Relaxed point defects in CuNi6Ir (P4/nmm)

Each is one defect in a periodic cell, named by the atoms that it adds and removes. Nearby atoms may have rearranged, and its site needn't be the most stable one. Unless it was free, the lattice is the bulk crystal's, which may come from another functional.

One interstitial H atom (Cu8HIr8Ni48, net moment 41.4 μB), relaxed in r2SCAN with the lattice free:
65
Lattice="7.1111 0 0 7.1111 7.1111 0 -17.7776 -17.7777 14.2" pbc="T T T"
Cu 0.005 0.001 0.006
Cu 3.546 0.001 0.006
Cu 1.776 1.773 0.001
Cu 5.331 1.773 0.004
Cu 3.546 3.545 0.006
Cu 7.116 3.545 0.006
Cu 8.887 5.329 0.003
Cu 5.331 5.329 0.061
Ni 0.007 -1.782 1.754
Ni 3.544 -1.782 1.754
Ni 1.776 -0.003 1.782
Ni 5.331 0.002 1.783
Ni 3.552 1.773 1.751
Ni 7.111 1.773 1.751
Ni 5.331 3.544 1.783
Ni 8.887 3.55 1.782
Ni -3.559 -3.561 3.456
Ni -0.001 -3.561 3.456
Ni -1.78 -1.782 3.45
Ni 1.776 -1.782 3.458
Ni -0.001 -0.004 3.456
Ni 3.553 -0.004 3.456
Ni 1.776 1.773 3.455
Ni 5.331 1.773 3.457
Ni -1.78 -3.56 5.236
Ni 1.776 -3.56 5.237
Ni 1.776 -0.004 5.237
Ni 5.331 -0.004 5.236
Ir -3.558 -5.338 5.277
Ir -0.002 -5.338 5.277
Ir -0.003 -1.782 5.276
Ir 3.554 -1.782 5.276
Ni -7.113 -7.116 7.092
Ni -3.558 -7.116 7.092
Ni -5.335 -5.338 7.096
Ni -1.78 -5.338 7.095
Ni -3.558 -3.559 7.092
Ni -0.002 -3.559 7.092
Ni -1.78 -1.782 7.093
Ni 1.776 -1.782 7.089
Ir -8.891 -10.671 8.91
Ir -5.335 -10.664 8.91
Ni -7.115 -8.893 8.948
Ni -3.556 -8.893 8.948
Ir -5.335 -7.122 8.91
Ir -1.78 -7.115 8.91
Ni -3.557 -5.338 8.95
Ni -0.002 -5.338 8.95
Ni -12.446 -12.449 10.69
Ni -8.891 -12.449 10.732
Ni -7.12 -10.661 10.729
Ni -3.55 -10.661 10.729
Ni -8.891 -8.893 10.736
Ni -5.335 -8.893 10.735
Ni -7.12 -7.126 10.729
Ni -3.55 -7.126 10.729
Ni -8.891 -14.231 12.45
H -12.446 -12.449 12.428
Ni -10.641 -12.449 12.421
Ni -7.14 -12.449 12.421
Ni -8.891 -10.667 12.45
Ni -7.115 -8.893 12.418
Ni -3.556 -8.893 12.418
Ni -12.446 -14.245 12.459
Ni -5.335 -10.653 12.459
